Relaxed surfaces of InTa3O9 (P21/m)

Miller indices refer to the conventional cell with roughly a = 5.2 Å, b = 7.5 Å, c = 8.4 Å, beta = 92.2°. A slab's termination, or an adsorbate's site, needn't be the most stable one. Unless it was free, the lattice is the bulk crystal's, which may come from another functional.

A (10-2) slab (8 In, 72 O and 24 Ta atoms), relaxed in r2SCAN+rVV10:
104
Lattice="7.3697 0 0 0 12.8773 0 0 0 27.4358" pbc="T T F"
O 4.25 4.527 7.448
O 6.804 4.527 7.448
O 1.842 12.609 7.81
O 0.152 1.805 7.915
O 3.532 1.805 7.915
O 5.527 0.23 8.122
In 5.527 2.865 8.122
O 0.35 7.229 8.21
O 3.334 7.229 8.21
O 5.527 8.776 8.187
O 3.902 10.864 8.461
O 7.153 10.864 8.461
Ta 0.052 12.762 8.51
Ta 3.633 12.762 8.51
In 1.842 2.691 8.817
O 1.842 4.793 8.762
Ta 3.706 5.491 8.861
Ta 7.349 5.491 8.861
Ta 3.752 8.986 8.897
Ta 7.303 8.986 8.897
O 1.842 9.259 9.038
O 5.527 6.029 9.534
O 4.14 3.545 9.788
O 6.915 3.545 9.788
O 0.356 0.265 10.256
O 3.329 0.265 10.256
O 4.199 8.589 10.677
O 6.856 8.589 10.677
O 0.334 5.672 11.007
O 3.351 5.672 11.007
O 1.842 3.17 11.08
In 5.527 6.498 11.616
Ta 3.719 3.62 11.651
Ta 7.336 3.62 11.651
O 5.527 12.504 11.705
O 0.476 10.992 11.842
O 3.209 10.992 11.842
O 5.527 4.376 12.008
O 1.842 8.474 12.127
Ta 3.715 0.021 12.24
Ta 7.339 0.021 12.24
O 4.109 1.924 12.313
O 6.945 1.924 12.313
In 1.842 6.235 12.441
Ta 0.063 9.33 12.421
Ta 3.622 9.33 12.421
O 1.842 0.323 12.64
O 5.527 9.755 12.912
O 4.122 7.322 13.08
O 6.932 7.322 13.08
O 0.523 4.454 13.36
O 3.161 4.454 13.36
O 4.208 12.353 14.076
O 6.846 12.353 14.076
O 0.437 9.485 14.356
O 3.248 9.485 14.356
O 1.842 7.052 14.524
O 5.527 3.607 14.796
Ta 3.748 7.478 15.015
Ta 7.306 7.478 15.015
In 5.527 10.573 14.994
O 0.424 2.006 15.123
O 3.261 2.006 15.123
Ta 0.03 3.909 15.195
Ta 3.655 3.909 15.195
O 5.527 8.333 15.309
O 1.842 12.431 15.428
O 4.161 5.815 15.594
O 6.894 5.815 15.594
O 1.842 4.303 15.731
Ta 0.034 0.31 15.784
Ta 3.651 0.31 15.784
In 1.842 10.309 15.82
O 5.527 0.76 16.355
O 4.019 11.136 16.429
O 7.036 11.136 16.429
O 0.514 8.219 16.758
O 3.171 8.219 16.758
O 4.041 3.665 17.18
O 7.014 3.665 17.18
O 0.455 0.385 17.648
O 3.23 0.385 17.648
O 1.842 10.778 17.902
O 5.527 7.548 18.398
Ta 0.067 7.821 18.538
Ta 3.618 7.821 18.538
In 5.527 1.239 18.619
Ta 0.021 11.317 18.575
Ta 3.664 11.317 18.575
O 5.527 12.014 18.674
Ta 3.737 4.046 18.926
Ta 7.318 4.046 18.926
O 0.217 5.943 18.975
O 3.468 5.943 18.975
O 1.842 8.031 19.249
O 4.035 9.578 19.226
O 7.019 9.578 19.226
In 1.842 1.065 19.314
O 1.842 3.7 19.314
O 3.837 2.125 19.521
O 7.217 2.125 19.521
O 5.527 4.198 19.626
O 0.566 12.281 19.988
O 3.119 12.281 19.988

A (001) slab (4 In, 36 O and 12 Ta atoms), relaxed in r2SCAN+rVV10:
52
Lattice="5.1073 0 0 0 7.3697 0 0 0 30.8594" pbc="T T F"
O 3.829 3.904 7.566
O 3.829 7.151 7.566
O 1.848 5.527 7.912
O 1.833 1.842 8.019
In 4.892 5.527 8.211
Ta 2.321 0.09 8.599
Ta 2.321 3.594 8.599
O 0.618 4.063 9.595
O 0.618 6.992 9.595
O 3.189 0.296 10.186
O 3.189 3.389 10.186
O 0.223 1.842 11.147
Ta 4.836 3.687 11.306
Ta 4.836 7.367 11.306
O 4.241 5.527 11.474
O 1.363 4.145 12.287
O 1.363 6.91 12.287
O 3.987 0.515 13.09
O 3.987 3.17 13.09
Ta 2.303 3.744 13.815
Ta 2.303 7.31 13.815
O 1.629 1.842 13.913
O 3.064 5.527 14.202
In 4.801 1.842 14.917
O 0.855 4.078 15.188
O 0.855 6.977 15.188
O 3.335 0.393 15.672
O 3.335 3.292 15.672
In 4.497 5.527 15.943
O 1.126 1.842 16.657
O 2.561 5.527 16.946
Ta 1.887 0.06 17.044
Ta 1.887 3.625 17.044
O 0.203 4.2 17.769
O 0.203 6.855 17.769
O 2.826 0.46 18.572
O 2.826 3.225 18.572
O 5.057 1.842 19.385
Ta 4.461 0.002 19.553
Ta 4.461 3.682 19.553
O 3.967 5.527 19.712
O 1.001 3.981 20.673
O 1.001 7.074 20.673
O 3.572 0.378 21.264
O 3.572 3.307 21.264
Ta 1.869 3.775 22.261
Ta 1.869 7.279 22.261
In 4.406 1.842 22.649
O 2.357 5.527 22.84
O 2.342 1.842 22.948
O 0.36 0.219 23.294
O 0.36 3.466 23.294

A (102) slab (8 In, 72 O and 24 Ta atoms), relaxed in r2SCAN+rVV10 with the first 46 atoms held:
104
Lattice="7.3697 0 0 0 13.3537 0 0 0 27.0548" pbc="T T F"
O 4.2 3.572 11.052
O 6.855 3.572 11.052
O 0.392 13.168 11.339
O 3.293 13.168 11.339
Ta 0.062 1.792 11.535
Ta 3.623 1.792 11.535
In 1.842 11.551 11.65
O 5.527 5.885 11.755
O 5.527 1.21 11.862
Ta 0 5.306 11.955
Ta 3.685 5.306 11.955
O 1.842 9.402 12.047
O 1.842 4.728 12.155
In 5.527 12.415 12.26
Ta 3.747 8.82 12.374
Ta 7.308 8.82 12.374
O 4.076 10.798 12.57
O 6.978 10.798 12.57
O 0.515 7.041 12.857
O 3.17 7.041 12.857
O 5.527 8.455 13.155
O 0.461 1.989 13.314
O 3.224 1.989 13.314
O 4.146 4.6 13.741
O 6.909 4.6 13.741
O 1.842 11.487 13.9
O 4.2 12.902 14.197
O 6.855 12.902 14.197
O 0.392 9.144 14.484
O 3.293 9.144 14.484
Ta 0.062 11.122 14.68
Ta 3.623 11.122 14.68
In 1.842 7.527 14.795
O 5.527 1.861 14.9
O 5.527 10.54 15.008
Ta 0 1.282 15.1
Ta 3.685 1.282 15.1
O 1.842 5.379 15.192
O 1.842 0.704 15.3
In 5.527 8.392 15.405
Ta 3.747 4.797 15.52
Ta 7.308 4.797 15.52
O 4.076 6.774 15.716
O 6.978 6.774 15.716
O 0.515 3.017 16.003
O 3.17 3.017 16.003
O 1.842 5.748 7.591
O 3.862 11.581 7.833
O 7.193 11.581 7.833
O 3.758 7.744 8.045
O 7.296 7.744 8.045
O 5.527 5.46 8.21
O 1.842 9.564 8.175
O 0.131 3.788 8.283
O 3.554 3.788 8.283
O 5.527 9.681 8.317
Ta 0.088 5.911 8.372
Ta 3.597 5.911 8.372
In 1.842 2.57 8.721
Ta 0.002 9.648 8.749
Ta 3.683 9.648 8.749
O 1.842 0.172 8.777
In 5.527 3.109 9.09
Ta 0 12.764 9.244
Ta 3.685 12.764 9.244
O 4.086 1.408 9.398
O 6.969 1.408 9.398
O 0.55 11.073 10.048
O 3.135 11.073 10.048
O 5.527 12.477 9.962
O 0.409 6.01 10.157
O 3.276 6.01 10.157
O 4.028 8.795 10.523
O 7.026 8.795 10.523
O 1.842 2.206 10.812
O 5.527 4.382 16.243
O 0.344 11.148 16.532
O 3.341 11.148 16.532
O 4.094 0.579 16.898
O 6.961 0.579 16.898
O 4.235 8.869 17.007
O 6.82 8.869 17.007
O 1.842 7.465 17.093
O 0.401 5.181 17.656
O 3.284 5.181 17.656
Ta 0 7.179 17.811
Ta 3.685 7.179 17.811
In 1.842 3.479 17.965
In 5.527 4.019 18.334
O 5.527 6.417 18.278
Ta 3.687 10.295 18.306
Ta 7.368 10.295 18.306
Ta 3.773 0.678 18.683
Ta 7.281 0.678 18.683
O 1.842 10.261 18.738
O 1.842 1.129 18.845
O 3.816 2.801 18.772
O 7.238 2.801 18.772
O 5.527 10.378 18.88
O 0.073 12.199 19.009
O 3.612 12.199 19.009
O 0.177 8.361 19.222
O 3.508 8.361 19.222
O 5.527 0.841 19.464
